Relaxed structures from a DFT study of HCOOH adsorbed on bare β-Mo2N(001)

They can include metastable forms and reference structures, such as a clean host or a free molecule. Learned potentials proposed many of the starting structures, and made any amorphous part.

A slab (CH2Mo64N32O2), relaxed in r2SCAN+rVV10 with the first 48 atoms held:
101
Lattice="12.0144 0 0 0 12.0144 0 0 0 23" pbc="T T F"
Mo 3.004 0 5
Mo 9.011 0 5
Mo 0 3.004 5
Mo 6.007 3.004 5
Mo 3.004 6.007 5
Mo 9.011 6.007 5
Mo 0 9.011 5
Mo 6.007 9.011 5
N 4.505 1.502 5.111
N 10.513 1.502 5.111
N 1.502 4.505 5.111
N 7.509 4.505 5.111
N 4.505 7.509 5.111
N 10.513 7.509 5.111
N 1.502 10.513 5.111
N 7.509 10.513 5.111
Mo 0 0 5.221
Mo 6.007 0 5.221
Mo 3.004 3.004 5.221
Mo 9.011 3.004 5.221
Mo 0 6.007 5.221
Mo 6.007 6.007 5.221
Mo 3.004 9.011 5.221
Mo 9.011 9.011 5.221
Mo 1.502 1.502 6.975
Mo 7.509 1.502 6.975
Mo 4.505 4.505 6.975
Mo 10.513 4.505 6.975
Mo 1.502 7.509 6.975
Mo 7.509 7.509 6.975
Mo 4.505 10.513 6.975
Mo 10.513 10.513 6.975
N 3.004 0 7.085
N 9.011 0 7.085
N 0 3.004 7.085
N 6.007 3.004 7.085
N 3.004 6.007 7.085
N 9.011 6.007 7.085
N 0 9.011 7.085
N 6.007 9.011 7.085
Mo 4.505 1.502 7.196
Mo 10.513 1.502 7.196
Mo 1.502 4.505 7.196
Mo 7.509 4.505 7.196
Mo 4.505 7.509 7.196
Mo 10.513 7.509 7.196
Mo 1.502 10.513 7.196
Mo 7.509 10.513 7.196
Mo 0 0.017 9.15
N 1.497 1.509 9.07
N 7.501 1.505 9.069
N 4.501 4.504 9.084
N 10.502 4.515 9.081
N 1.51 7.517 9.083
N 7.52 7.507 9.079
N 4.513 10.507 9.08
N 10.518 10.514 9.068
Mo 6.002 12.013 9.146
Mo 2.989 2.991 9.21
Mo 8.994 3.008 9.184
Mo 0 6.021 9.18
Mo 6.008 6.003 9.181
Mo 3.031 9.016 9.209
Mo 9.031 9.004 9.183
Mo 9.015 0.005 9.296
Mo 6.043 3.039 9.298
Mo 12.007 3.013 9.287
Mo 3.007 6.008 9.314
Mo 9.008 6.006 9.312
Mo 6.005 9.003 9.296
Mo 11.996 8.991 9.305
Mo 2.997 12.012 9.27
Mo 4.469 1.426 11.005
Mo 10.517 1.499 10.963
Mo 1.502 4.492 10.979
Mo 7.501 4.505 10.976
Mo 4.505 7.532 10.985
Mo 10.514 7.508 10.97
Mo 1.5 10.53 10.966
Mo 7.524 10.508 10.956
Mo 1.595 1.451 11.12
Mo 7.578 1.537 11.058
Mo 4.525 4.506 11.07
Mo 10.546 4.485 11.065
Mo 1.48 7.468 11.069
Mo 7.477 7.53 11.064
Mo 10.452 10.494 11.056
Mo 4.427 10.609 11.102
N 11.96 0.01 11.264
N 6.104 12.01 11.253
N 9.031 3.039 11.383
N 3.013 3.056 11.37
N 6.01 6.008 11.373
N 12.003 5.999 11.379
N 2.988 8.978 11.359
N 9.008 8.978 11.383
O 3.875 0.074 12.62
C 2.527 0.352 12.857
O 1.83 11.089 13.081
H 2.427 10.5 13.569
H 2.448 0.912 13.802

A slab (CH2Mo64N32O2), relaxed in r2SCAN+rVV10 with the first 48 atoms held:
101
Lattice="12.0144 0 0 0 12.0144 0 0 0 23" pbc="T T F"
Mo 3.004 0 5
Mo 9.011 0 5
Mo 0 3.004 5
Mo 6.007 3.004 5
Mo 3.004 6.007 5
Mo 9.011 6.007 5
Mo 0 9.011 5
Mo 6.007 9.011 5
N 4.505 1.502 5.111
N 10.513 1.502 5.111
N 1.502 4.505 5.111
N 7.509 4.505 5.111
N 4.505 7.509 5.111
N 10.513 7.509 5.111
N 1.502 10.513 5.111
N 7.509 10.513 5.111
Mo 0 0 5.221
Mo 6.007 0 5.221
Mo 3.004 3.004 5.221
Mo 9.011 3.004 5.221
Mo 0 6.007 5.221
Mo 6.007 6.007 5.221
Mo 3.004 9.011 5.221
Mo 9.011 9.011 5.221
Mo 1.502 1.502 6.975
Mo 7.509 1.502 6.975
Mo 4.505 4.505 6.975
Mo 10.513 4.505 6.975
Mo 1.502 7.509 6.975
Mo 7.509 7.509 6.975
Mo 4.505 10.513 6.975
Mo 10.513 10.513 6.975
N 3.004 0 7.085
N 9.011 0 7.085
N 0 3.004 7.085
N 6.007 3.004 7.085
N 3.004 6.007 7.085
N 9.011 6.007 7.085
N 0 9.011 7.085
N 6.007 9.011 7.085
Mo 4.505 1.502 7.196
Mo 10.513 1.502 7.196
Mo 1.502 4.505 7.196
Mo 7.509 4.505 7.196
Mo 4.505 7.509 7.196
Mo 10.513 7.509 7.196
Mo 1.502 10.513 7.196
Mo 7.509 10.513 7.196
N 1.495 1.509 9.044
N 7.509 1.503 9.067
Mo 2.994 3.004 9.138
N 4.506 4.504 9.067
N 10.51 4.507 9.087
N 1.503 7.513 9.079
N 7.515 7.502 9.084
N 4.513 10.508 9.062
N 10.518 10.518 9.084
Mo 0.013 0.02 9.193
Mo 9.007 3.004 9.185
Mo 6.011 5.994 9.186
Mo 12.01 6.014 9.189
Mo 3.034 9.016 9.173
Mo 9.024 9.008 9.186
Mo 6.008 11.994 9.153
Mo 3.013 0.017 9.304
Mo 0.012 2.997 9.311
Mo 6.06 3.057 9.283
Mo 3.008 6.017 9.303
Mo 9.009 6.004 9.314
Mo 0.001 9.013 9.308
Mo 6.014 9.018 9.3
Mo 9.006 12.01 9.307
Mo 1.472 10.478 10.948
Mo 4.453 1.461 10.997
Mo 10.509 1.49 10.973
Mo 1.511 4.51 10.965
Mo 7.516 4.507 10.976
Mo 4.496 7.517 10.964
Mo 10.512 7.507 10.97
Mo 7.493 10.52 10.969
Mo 1.536 1.467 11.1
Mo 7.544 1.525 11.056
Mo 10.537 4.489 11.073
Mo 4.535 4.551 11.055
Mo 1.476 7.47 11.067
Mo 7.495 7.533 11.069
Mo 10.478 10.487 11.071
Mo 4.421 10.585 11.137
N 6.054 0.006 11.285
N 3.003 3.053 11.26
N 2.985 8.978 11.314
N 12 11.999 11.346
N 9.023 3.015 11.377
N 6.026 6.021 11.381
N 11.998 6.002 11.384
N 9.004 8.998 11.382
O 3.747 11.298 12.905
C 3.746 0.656 12.957
O 2.3 1.09 13.117
H 1.867 0.409 13.655
H 4.228 1.006 13.881

A slab (CH2Mo64N32O2), relaxed in r2SCAN+rVV10 with the first 48 atoms held:
101
Lattice="12.0144 0 0 0 12.0144 0 0 0 23" pbc="T T F"
Mo 3.004 0 5
Mo 9.011 0 5
Mo 0 3.004 5
Mo 6.007 3.004 5
Mo 3.004 6.007 5
Mo 9.011 6.007 5
Mo 0 9.011 5
Mo 6.007 9.011 5
N 4.505 1.502 5.111
N 10.513 1.502 5.111
N 1.502 4.505 5.111
N 7.509 4.505 5.111
N 4.505 7.509 5.111
N 10.513 7.509 5.111
N 1.502 10.513 5.111
N 7.509 10.513 5.111
Mo 0 0 5.221
Mo 6.007 0 5.221
Mo 3.004 3.004 5.221
Mo 9.011 3.004 5.221
Mo 0 6.007 5.221
Mo 6.007 6.007 5.221
Mo 3.004 9.011 5.221
Mo 9.011 9.011 5.221
Mo 1.502 1.502 6.975
Mo 7.509 1.502 6.975
Mo 4.505 4.505 6.975
Mo 10.513 4.505 6.975
Mo 1.502 7.509 6.975
Mo 7.509 7.509 6.975
Mo 4.505 10.513 6.975
Mo 10.513 10.513 6.975
N 3.004 0 7.085
N 9.011 0 7.085
N 0 3.004 7.085
N 6.007 3.004 7.085
N 3.004 6.007 7.085
N 9.011 6.007 7.085
N 0 9.011 7.085
N 6.007 9.011 7.085
Mo 4.505 1.502 7.196
Mo 10.513 1.502 7.196
Mo 1.502 4.505 7.196
Mo 7.509 4.505 7.196
Mo 4.505 7.509 7.196
Mo 10.513 7.509 7.196
Mo 1.502 10.513 7.196
Mo 7.509 10.513 7.196
Mo 12.011 0.002 9.138
N 1.495 1.507 9.067
N 7.503 1.507 9.071
N 4.493 4.514 9.08
N 10.509 4.505 9.084
N 1.514 7.508 9.079
N 7.517 7.516 9.083
N 4.511 10.515 9.07
N 10.524 10.51 9.084
Mo 6.005 0.014 9.156
Mo 2.985 3.006 9.185
Mo 8.995 2.993 9.208
Mo 0.002 6.004 9.181
Mo 6.004 6.019 9.179
Mo 3.026 9.005 9.183
Mo 9.042 9.015 9.206
Mo 3.007 0.005 9.297
Mo 0.039 3.041 9.296
Mo 6 3.014 9.286
Mo 3.002 6.007 9.312
Mo 9.016 6.009 9.312
Mo 5.99 8.992 9.306
Mo 12.011 9.001 9.299
Mo 9.003 12.011 9.269
Mo 10.476 1.421 11.004
Mo 4.512 1.499 10.967
Mo 1.495 4.505 10.976
Mo 7.509 4.495 10.978
Mo 4.51 7.51 10.971
Mo 10.516 7.528 10.981
Mo 1.517 10.513 10.956
Mo 7.51 10.533 10.969
Mo 1.571 1.535 11.058
Mo 7.611 1.47 11.118
Mo 4.542 4.484 11.065
Mo 10.537 4.497 11.069
Mo 1.471 7.527 11.064
Mo 7.486 7.474 11.068
Mo 4.434 10.489 11.059
Mo 10.401 10.586 11.106
N 0.086 12.002 11.24
N 5.961 0.011 11.274
N 3.024 3.037 11.381
N 9.024 3.061 11.372
N 0.003 6.005 11.373
N 5.997 6.001 11.378
N 2.997 8.974 11.386
N 8.991 8.96 11.353
O 9.87 0.069 12.604
C 8.54 0.361 12.848
O 7.883 11.064 13.104
H 7.017 11.255 13.49
H 8.466 0.918 13.799

A slab (CH2Mo64N32O2), relaxed in r2SCAN+rVV10 with the first 48 atoms held:
101
Lattice="12.0144 0 0 0 12.0144 0 0 0 23" pbc="T T F"
Mo 3.004 0 5
Mo 9.011 0 5
Mo 0 3.004 5
Mo 6.007 3.004 5
Mo 3.004 6.007 5
Mo 9.011 6.007 5
Mo 0 9.011 5
Mo 6.007 9.011 5
N 4.505 1.502 5.111
N 10.513 1.502 5.111
N 1.502 4.505 5.111
N 7.509 4.505 5.111
N 4.505 7.509 5.111
N 10.513 7.509 5.111
N 1.502 10.513 5.111
N 7.509 10.513 5.111
Mo 0 0 5.221
Mo 6.007 0 5.221
Mo 3.004 3.004 5.221
Mo 9.011 3.004 5.221
Mo 0 6.007 5.221
Mo 6.007 6.007 5.221
Mo 3.004 9.011 5.221
Mo 9.011 9.011 5.221
Mo 1.502 1.502 6.975
Mo 7.509 1.502 6.975
Mo 4.505 4.505 6.975
Mo 10.513 4.505 6.975
Mo 1.502 7.509 6.975
Mo 7.509 7.509 6.975
Mo 4.505 10.513 6.975
Mo 10.513 10.513 6.975
N 3.004 0 7.085
N 9.011 0 7.085
N 0 3.004 7.085
N 6.007 3.004 7.085
N 3.004 6.007 7.085
N 9.011 6.007 7.085
N 0 9.011 7.085
N 6.007 9.011 7.085
Mo 4.505 1.502 7.196
Mo 10.513 1.502 7.196
Mo 1.502 4.505 7.196
Mo 7.509 4.505 7.196
Mo 4.505 7.509 7.196
Mo 10.513 7.509 7.196
Mo 1.502 10.513 7.196
Mo 7.509 10.513 7.196
N 10.505 4.511 9.037
Mo 0.004 -0.001 9.139
N 1.504 1.5 9.073
N 7.514 1.508 9.086
N 4.503 4.503 9.082
Mo 0.003 6.003 9.143
N 1.503 7.505 9.067
N 7.51 7.521 9.084
N 4.514 10.503 9.079
N 10.51 10.521 9.068
Mo 2.997 2.979 9.206
Mo 9.03 3.007 9.205
Mo 6.006 6.016 9.179
Mo 3.015 8.99 9.184
Mo 9.007 9.03 9.19
Mo 6.025 12.01 9.182
Mo 3.015 0.003 9.293
Mo 0.004 3.032 9.291
Mo 6 3.001 9.317
Mo 9.011 5.997 9.303
Mo 3.055 6.059 9.28
Mo 0.006 9.022 9.299
Mo 6.009 9.01 9.314
Mo 8.993 11.999 9.303
Mo 4.495 1.494 10.984
Mo 10.612 1.551 11.011
Mo 1.397 4.442 11.038
Mo 7.491 4.501 10.974
Mo 4.503 7.495 10.979
Mo 10.516 7.527 10.96
Mo 1.504 10.495 10.955
Mo 7.515 10.517 10.977
Mo 7.509 1.479 11.072
Mo 1.453 1.596 11.103
Mo 4.502 4.517 11.068
Mo 10.49 4.505 11.089
Mo 7.525 7.474 11.07
Mo 1.52 7.557 11.055
Mo 4.486 10.54 11.064
Mo 10.479 10.463 11.061
N 0.018 11.941 11.243
N 12.002 6.063 11.258
N 3.064 3.009 11.368
N 8.985 2.999 11.355
N 6.001 6.008 11.375
N 3.035 9.012 11.384
N 8.979 8.995 11.387
N 6.01 12.004 11.377
O 0.199 2.184 12.67
C 0.45 3.549 12.887
O 11.158 4.189 13.157
H 10.637 3.576 13.7
H 1.033 3.65 13.814

A slab (CH2Mo64N32O2), relaxed in rev-vdW-DF2 with the first 48 atoms held:
101
Lattice="12.0456 0 0 0 12.0456 0 0 0 23.0598" pbc="T T F"
Mo 3.012 0 5.013
Mo 9.034 0 5.013
Mo 0 3.012 5.013
Mo 6.023 3.012 5.013
Mo 3.012 6.023 5.013
Mo 9.034 6.023 5.013
Mo 0 9.034 5.013
Mo 6.023 9.034 5.013
N 4.517 1.506 5.124
N 10.54 1.506 5.124
N 1.506 4.517 5.124
N 7.529 4.517 5.124
N 4.517 7.529 5.124
N 10.54 7.529 5.124
N 1.506 10.54 5.124
N 7.529 10.54 5.124
Mo 0 0 5.235
Mo 6.023 0 5.235
Mo 3.012 3.012 5.235
Mo 9.034 3.012 5.235
Mo 0 6.023 5.235
Mo 6.023 6.023 5.235
Mo 3.012 9.034 5.235
Mo 9.034 9.034 5.235
Mo 1.506 1.506 6.993
Mo 7.529 1.506 6.993
Mo 4.517 4.517 6.993
Mo 10.54 4.517 6.993
Mo 1.506 7.529 6.993
Mo 7.529 7.529 6.993
Mo 4.517 10.54 6.993
Mo 10.54 10.54 6.993
N 3.012 0 7.103
N 9.034 0 7.103
N 0 3.012 7.103
N 6.023 3.012 7.103
N 3.012 6.023 7.103
N 9.034 6.023 7.103
N 0 9.034 7.103
N 6.023 9.034 7.103
Mo 4.517 1.506 7.215
Mo 10.54 1.506 7.215
Mo 1.506 4.517 7.215
Mo 7.529 4.517 7.215
Mo 4.517 7.529 7.215
Mo 10.54 7.529 7.215
Mo 1.506 10.54 7.215
Mo 7.529 10.54 7.215
N 1.502 1.513 9.095
N 7.523 1.511 9.096
N 4.513 4.517 9.108
N 10.531 4.527 9.105
N 1.512 7.535 9.108
N 7.535 7.526 9.104
N 4.523 10.535 9.107
N 10.543 10.541 9.097
Mo 0.002 0.018 9.183
Mo 6.018 0 9.177
Mo 3 3.001 9.23
Mo 9.022 3.017 9.205
Mo 0.001 6.034 9.203
Mo 6.022 6.019 9.204
Mo 3.034 9.038 9.231
Mo 9.049 9.027 9.204
Mo 9.037 0.004 9.317
Mo 6.055 3.043 9.315
Mo 12.039 3.02 9.309
Mo 3.014 6.023 9.333
Mo 9.032 6.023 9.33
Mo 6.021 9.029 9.318
Mo 12.03 9.018 9.323
Mo 3.003 12.043 9.289
Mo 4.478 1.434 11.046
Mo 10.54 1.508 11.004
Mo 1.506 4.506 11.02
Mo 7.52 4.516 11.014
Mo 4.518 7.548 11.024
Mo 10.543 7.53 11.009
Mo 7.545 10.533 10.998
Mo 1.505 10.554 11.005
Mo 7.585 1.537 11.091
Mo 4.533 4.518 11.102
Mo 10.565 4.501 11.097
Mo 1.488 7.489 11.101
Mo 7.507 7.547 11.097
Mo 10.488 10.525 11.089
Mo 4.447 10.642 11.136
Mo 1.584 1.442 11.152
N 11.988 0.008 11.302
N 6.118 12.043 11.288
N 9.049 3.042 11.4
N 3.014 3.057 11.384
N 6.027 6.024 11.389
N 12.034 6.016 11.396
N 2.999 9.006 11.376
N 9.035 9.007 11.401
O 3.881 0.078 12.655
C 2.525 0.35 12.897
O 1.831 11.113 13.127
H 2.434 10.517 13.622
H 2.447 0.922 13.844

A slab (CH2Mo64N32O2), relaxed in vdW-DF2 with the first 48 atoms held:
101
Lattice="12.3616 0 0 0 12.3616 0 0 0 23.6647" pbc="T T F"
Mo 3.091 0 5.145
Mo 9.271 0 5.145
Mo 0 3.091 5.145
Mo 6.181 3.091 5.145
Mo 3.091 6.181 5.145
Mo 9.271 6.181 5.145
Mo 0 9.271 5.145
Mo 6.181 9.271 5.145
N 4.635 1.545 5.259
N 10.817 1.545 5.259
N 1.545 4.635 5.259
N 7.726 4.635 5.259
N 4.635 7.726 5.259
N 10.817 7.726 5.259
N 1.545 10.817 5.259
N 7.726 10.817 5.259
Mo 0 0 5.372
Mo 6.181 0 5.372
Mo 3.091 3.091 5.372
Mo 9.271 3.091 5.372
Mo 0 6.181 5.372
Mo 6.181 6.181 5.372
Mo 3.091 9.271 5.372
Mo 9.271 9.271 5.372
Mo 1.545 1.545 7.177
Mo 7.726 1.545 7.177
Mo 4.635 4.635 7.177
Mo 10.817 4.635 7.177
Mo 1.545 7.726 7.177
Mo 7.726 7.726 7.177
Mo 4.635 10.817 7.177
Mo 10.817 10.817 7.177
N 3.091 0 7.29
N 9.271 0 7.29
N 0 3.091 7.29
N 6.181 3.091 7.29
N 3.091 6.181 7.29
N 9.271 6.181 7.29
N 0 9.271 7.29
N 6.181 9.271 7.29
Mo 4.635 1.545 7.404
Mo 10.817 1.545 7.404
Mo 1.545 4.635 7.404
Mo 7.726 4.635 7.404
Mo 4.635 7.726 7.404
Mo 10.817 7.726 7.404
Mo 1.545 10.817 7.404
Mo 7.726 10.817 7.404
N 1.532 1.555 9.343
N 7.72 1.553 9.342
N 10.823 10.815 9.345
Mo 6.182 0.015 9.382
Mo 12.36 0.007 9.385
N 4.629 4.632 9.368
N 10.805 4.641 9.362
Mo -0.001 6.187 9.449
Mo 6.181 6.185 9.45
N 1.558 7.736 9.369
N 7.74 7.728 9.361
N 4.652 10.813 9.367
Mo 3.07 3.072 9.498
Mo 9.252 3.095 9.462
Mo 3.124 9.282 9.502
Mo 9.297 9.263 9.461
Mo 9.277 0.005 9.599
Mo 0.006 3.1 9.602
Mo 6.233 3.142 9.598
Mo 3.094 6.18 9.623
Mo 9.272 6.181 9.624
Mo 12.334 9.238 9.611
Mo 6.165 9.254 9.613
Mo 3.075 12.355 9.563
Mo 4.628 1.457 11.344
Mo 10.83 1.521 11.302
Mo 1.544 4.627 11.326
Mo 7.712 4.638 11.324
Mo 4.643 7.746 11.334
Mo 10.824 7.718 11.318
Mo 1.513 10.845 11.301
Mo 7.735 10.833 11.293
Mo 7.832 1.609 11.398
Mo 4.668 4.617 11.412
Mo 10.855 4.607 11.408
Mo 1.515 7.688 11.413
Mo 7.695 7.753 11.408
Mo 10.711 10.764 11.396
Mo 4.475 10.865 11.448
N 12.308 0.013 11.524
Mo 1.708 1.528 11.469
N 6.279 12.347 11.515
N 9.307 3.139 11.723
N 3.123 3.167 11.724
N 6.185 6.181 11.695
N 12.349 6.169 11.707
N 3.04 9.207 11.715
N 9.255 9.219 11.727
O 3.972 0.049 12.977
C 2.616 0.396 13.268
O 1.844 11.476 13.483
H 2.379 10.878 14.043
H 2.603 0.916 14.234
